Relaxed crystal structures

BaCaAu4 (P6/mmm), relaxed in r2SCAN:
{"group": "P6/mmm", "cell": {"a": 4.766, "c": 7.752}, "sites": [["Ba", "1a", 0, 0, 0], ["Ca", "1b", 0, 0, 0.5], ["Au", "4h", "1/3", "2/3", 0.2915]]}

BaCaGa4 (P6/mmm), relaxed in r2SCAN:
{"group": "P6/mmm", "cell": {"a": 4.325, "c": 9.486}, "sites": [["Ba", "1a", 0, 0, 0], ["Ca", "1b", 0, 0, 0.5], ["Ga", "4h", "1/3", "2/3", 0.2725]]}

BaCaSi4 (I-4m2), relaxed in r2SCAN:
{"group": "I-4m2", "cell": {"a": 4.475, "c": 13.841}, "sites": [["Ba", "2a", 0, 0, 0], ["Ca", "2c", 0, 0.5, 0.25], ["Si", "4e", 0, 0, 0.4131], ["Si", "4f", 0, 0.5, 0.6679]]}

BaCaHg4 (P6/mmm), relaxed in r2SCAN:
{"group": "P6/mmm", "cell": {"a": 5.017, "c": 7.941}, "sites": [["Ba", "1a", 0, 0, 0], ["Ca", "1b", 0, 0, 0.5], ["Hg", "4h", "1/3", "2/3", 0.2906]]}

BaCaSn6 (P4/mmm), relaxed in r2SCAN:
{"group": "P4/mmm", "cell": {"a": 4.871, "c": 9.656}, "sites": [["Ba", "1a", 0, 0, 0], ["Ca", "1b", 0, 0, 0.5], ["Sn", "1c", 0.5, 0.5, 0], ["Sn", "1d", 0.5, 0.5, 0.5], ["Sn", "4i", 0, 0.5, 0.2627]]}

BaCaSn6 (P4/mmm), relaxed in LDA:
{"group": "P4/mmm", "cell": {"a": 4.748, "c": 9.425}, "sites": [["Ba", "1a", 0, 0, 0], ["Ca", "1b", 0, 0, 0.5], ["Sn", "1c", 0.5, 0.5, 0], ["Sn", "1d", 0.5, 0.5, 0.5], ["Sn", "4i", 0, 0.5, 0.2615]]}

BaCaAl8 (P4/mmm), relaxed in r2SCAN:
{"group": "P4/mmm", "cell": {"a": 4.449, "c": 11.27}, "sites": [["Ba", "1a", 0, 0, 0], ["Ca", "1d", 0.5, 0.5, 0.5], ["Al", "4i", 0, 0.5, 0.2554], ["Al", "2g", 0, 0, 0.3866], ["Al", "2h", 0.5, 0.5, 0.1208]]}

BaCaN4 (C2/m), relaxed in r2SCAN:
{"group": "C2/m", "cell": {"a": 7.476, "b": 3.834, "c": 7.321, "beta": 116.57}, "sites": [["Ba", "2a", 0, 0, 0], ["Ca", "2d", 0, 0.5, 0.5], ["N", "4i", 0.8132, 0, 0.2382], ["N", "4i", 0.7045, 0, 0.3277]]}

BaCaN4 (C2/m), relaxed in LDA:
{"group": "C2/m", "cell": {"a": 7.16, "b": 3.689, "c": 7.279, "beta": 116.83}, "sites": [["Ba", "2a", 0, 0, 0], ["Ca", "2d", 0, 0.5, 0.5], ["N", "4i", 0.8158, 0, 0.2374], ["N", "4i", 0.7124, 0, 0.3338]]}

BaCaIr4 (F-43m), relaxed in r2SCAN:
{"group": "F-43m", "cell": {"a": 7.713}, "sites": [["Ba", "4a", 0, 0, 0], ["Ca", "4c", 0.25, 0.25, 0.25], ["Ir", "16e", 0.6246, 0.6246, 0.6246]]}

BaIr2 (Fd-3m), relaxed in r2SCAN:
{"group": "Fd-3m", "origin": 2, "cell": {"a": 7.875}, "sites": [["Ba", "8a", 0.125, 0.125, 0.125], ["Ir", "16d", 0.5, 0.5, 0.5]]}

BaCaTl6 (P4/mmm), relaxed in r2SCAN:
{"group": "P4/mmm", "cell": {"a": 4.985, "c": 9.802}, "sites": [["Ba", "1a", 0, 0, 0], ["Ca", "1b", 0, 0, 0.5], ["Tl", "1c", 0.5, 0.5, 0], ["Tl", "1d", 0.5, 0.5, 0.5], ["Tl", "4i", 0, 0.5, 0.2636]]}

BaCaPt4 (P6/mmm), relaxed in r2SCAN:
{"group": "P6/mmm", "cell": {"a": 4.379, "c": 8.496}, "sites": [["Ba", "1a", 0, 0, 0], ["Ca", "1b", 0, 0, 0.5], ["Pt", "4h", "1/3", "2/3", 0.2752]]}

BaCaAg4 (P6/mmm), relaxed in r2SCAN:
{"group": "P6/mmm", "cell": {"a": 4.808, "c": 7.921}, "sites": [["Ba", "1a", 0, 0, 0], ["Ca", "1b", 0, 0, 0.5], ["Ag", "4h", "1/3", "2/3", 0.3006]]}
